Relaxed point defects in CuCNS (R3m)

Each is one defect in a periodic cell, named by the atoms that it adds and removes. Nearby atoms may have rearranged, and its site needn't be the most stable one. Unless it was free, the lattice is the bulk crystal's, which may come from another functional.

One N vacancy (C12Cu12N11S12, charge +1), loosely relaxed in r2SCAN:
47
Lattice="-7.5766 2.1872 -5.4588 -1.8941 -7.6551 -5.4588 -9.4707 1.0936 5.4588" pbc="T T T"
Cu -9.468 -5.443 -10.569
C -9.365 -5.393 -8.782
S -9.298 -5.348 -7.244
S -5.687 -5.528 -6.204
S -11.347 -2.186 -6.151
S -7.606 -2.179 -6.203
Cu -7.373 -4.28 -5.471
Cu -3.837 -4.405 -5.408
Cu -15.148 -4.328 -5.44
Cu -13.277 -1.133 -5.428
Cu -9.465 -1.08 -5.409
Cu -5.715 -1.115 -5.397
Cu -11.748 -4.193 -5.27
N -7.692 -4.437 -3.629
N -15.115 -4.317 -3.567
N -16.972 -1.067 -3.568
N -11.285 -4.467 -3.482
N -3.777 -4.436 -3.522
N -13.251 -1.11 -3.534
N -9.426 -1.06 -3.533
N -5.709 -1.063 -3.513
N -11.311 2.215 -3.525
C -7.636 -4.403 -2.46
C -15.137 -4.358 -2.399
C -3.789 -4.43 -2.352
C -17.012 -1.079 -2.399
C -13.265 -1.114 -2.363
C -9.456 -1.066 -2.364
C -11.34 2.2 -2.356
C -11.341 -4.458 -2.312
C -5.724 -1.083 -2.343
S -7.593 -4.368 -0.804
S -11.37 -4.394 -0.658
S -13.298 -1.125 -0.703
S -9.538 -1.072 -0.708
S -5.677 -1.103 -0.682
S -1.85 -1.065 -0.654
S -11.396 2.146 -0.7
S -15.179 2.201 -0.647
Cu -9.457 -3.254 0.01
Cu -11.425 -0.032 0.095
Cu -3.792 -0.029 0.053
Cu -7.62 -0.441 0.206
N -11.314 0.041 1.976
N -7.617 0.086 1.986
C -11.283 0.052 3.145
C -7.639 0.045 3.157

One S vacancy (C12Cu12N12S11, charge -2), loosely relaxed in r2SCAN:
47
Lattice="-7.5766 2.1872 -5.4588 -1.8941 -7.6551 -5.4588 -9.4707 1.0936 5.4588" pbc="T T T"
Cu -9.574 -5.652 -6.425
S -5.758 -5.519 -6.198
S -11.504 -2.139 -6.171
S -7.547 -2.186 -6.096
Cu -15.024 -4.476 -5.442
Cu -3.874 -4.492 -5.39
Cu -9.532 -1.25 -5.409
Cu -10.976 -4.273 -5.209
Cu -8.606 -4.066 -5.009
N -7.467 1.591 -3.863
N -5.475 -1.146 -3.558
N -11.207 2.172 -3.555
N -15.026 -4.463 -3.549
N -3.837 -4.348 -3.523
N -9.558 -1.159 -3.526
N -17.101 -1.133 -3.455
N -13.21 -1.046 -3.545
N -11.593 -4.124 -3.421
N -7.684 -4.086 -3.374
C -7.521 1.472 -2.7
C -15.085 -4.457 -2.377
C -3.874 -4.325 -2.352
C -9.552 -1.199 -2.355
C -13.22 -1.123 -2.377
C -5.557 -1.127 -2.389
C -11.204 2.166 -2.382
C -11.532 -4.278 -2.258
C -17.078 -1.103 -2.282
C -7.627 -4.232 -2.21
S -1.945 -1.195 -0.798
S -5.78 -0.989 -0.763
S -15.002 2.125 -0.845
S -13.22 -1.189 -0.731
S -9.466 -1.171 -0.715
S -11.178 2.174 -0.731
S -11.411 -4.51 -0.626
S -7.595 -4.41 -0.574
Cu -5.738 -3.118 0.041
Cu -3.827 -0.067 0.024
Cu -15.075 -0.017 0.016
Cu -11.333 -0.03 -0.04
Cu -9.566 -3.319 0.113
N -7.141 -0.217 1.794
N -11.4 -0.046 1.84
C -7.245 -0.168 2.958
C -11.437 -0.092 3.01
Cu -9.416 0.914 5.232

One interstitial N atom (C12Cu12N13S12, charge -2, atomic moments summing to 0.9 μB), loosely relaxed in r2SCAN:
49
Lattice="-7.5766 2.1872 -5.4588 -1.8941 -7.6551 -5.4588 -9.4707 1.0936 5.4588" pbc="T T T"
N -9.56 -5.519 -8.962
C -9.533 -5.506 -7.791
S -5.707 -5.519 -6.262
S -9.502 -5.494 -6.153
S -11.19 -2.539 -6.153
S -7.507 -2.218 -6.135
Cu -15.207 -4.406 -5.494
Cu -7.6 -4.416 -5.449
Cu -7.686 2.04 -5.375
Cu -9.576 -1.372 -5.279
Cu -5.613 -1.158 -5.333
Cu -11.443 -4.47 -5.238
N -3.897 -3.993 -3.973
N -13.018 -0.955 -3.834
N -15.159 -4.388 -3.618
N -7.593 -4.445 -3.563
N -16.987 -1.122 -3.499
N -9.274 -1.003 -3.463
N -5.708 -0.712 -3.49
N -11.217 2.256 -3.53
N -11.386 -4.845 -3.423
C -4.467 -3.351 -3.17
C -13.134 -0.998 -2.668
C -5.527 -1.377 -2.469
C -15.195 -4.423 -2.448
C -7.645 -4.447 -2.391
C -11.311 2.186 -2.363
C -11.34 -4.698 -2.261
C -16.994 -1.137 -2.324
C -9.392 -1.066 -2.297
N -5.047 -2.689 -2.235
S -13.299 -1.134 -1.023
S -7.613 -4.423 -0.753
S -1.952 -1.2 -0.741
S -9.552 -1.139 -0.654
S -5.798 -0.861 -0.684
S -15.213 2.141 -0.685
S -11.423 2.115 -0.718
S -11.337 -4.489 -0.63
Cu -13.237 -3.347 -0.349
Cu -5.053 -3.052 -0.271
Cu -11.521 -0.08 0.003
Cu -9.451 -3.329 0.066
Cu -3.842 -0.08 0.053
Cu -7.698 -0.011 0.082
N -11.478 -0.087 1.894
N -7.704 0.047 1.959
C -11.453 -0.08 3.068
C -7.677 0.019 3.131
